Relaxed crystal structures

Ti2InC (P63/mmc), relaxed in r2SCAN+rVV10:
{"group": "P6_3/mmc", "cell": {"a": 3.124, "c": 14.088}, "sites": [["Ti", "4f", "1/3", "2/3", 0.5788], ["In", "2c", "1/3", "2/3", 0.25], ["C", "2a", 0, 0, 0]]}

SrIn3 (P63/mmc), relaxed in r2SCAN+rVV10:
{"group": "P6_3/mmc", "cell": {"a": 7.155, "c": 5.075}, "sites": [["Sr", "2c", "1/3", "2/3", 0.25], ["In", "6h", 0.8502, 0.7004, 0.25]]}

SrIn3 (P63/mmc), relaxed in PBEsol:
{"group": "P6_3/mmc", "cell": {"a": 7.038, "c": 5.105}, "sites": [["Sr", "2c", "1/3", "2/3", 0.25], ["In", "6h", 0.8472, 0.6944, 0.25]]}

Mg3In (P63/mmc), relaxed in r2SCAN+rVV10:
{"group": "P6_3/mmc", "cell": {"a": 6.282, "c": 5.157}, "sites": [["Mg", "6h", 0.8329, 0.6658, 0.25], ["In", "2c", "1/3", "2/3", 0.25]]}

Zr2InC (P63/mmc), relaxed in r2SCAN+rVV10:
{"group": "P6_3/mmc", "cell": {"a": 3.354, "c": 14.975}, "sites": [["Zr", "4f", "1/3", "2/3", 0.5828], ["In", "2c", "1/3", "2/3", 0.25], ["C", "2a", 0, 0, 0]]}

Hf2InC (P63/mmc), relaxed in r2SCAN+rVV10:
{"group": "P6_3/mmc", "cell": {"a": 3.304, "c": 14.73}, "sites": [["Hf", "4f", "1/3", "2/3", 0.5828], ["In", "2c", "1/3", "2/3", 0.25], ["C", "2a", 0, 0, 0]]}

CaIn3 (Pm-3m), relaxed in r2SCAN+rVV10:
{"group": "Pm-3m", "cell": {"a": 4.651}, "sites": [["Ca", "1a", 0, 0, 0], ["In", "3c", 0, 0.5, 0.5]]}
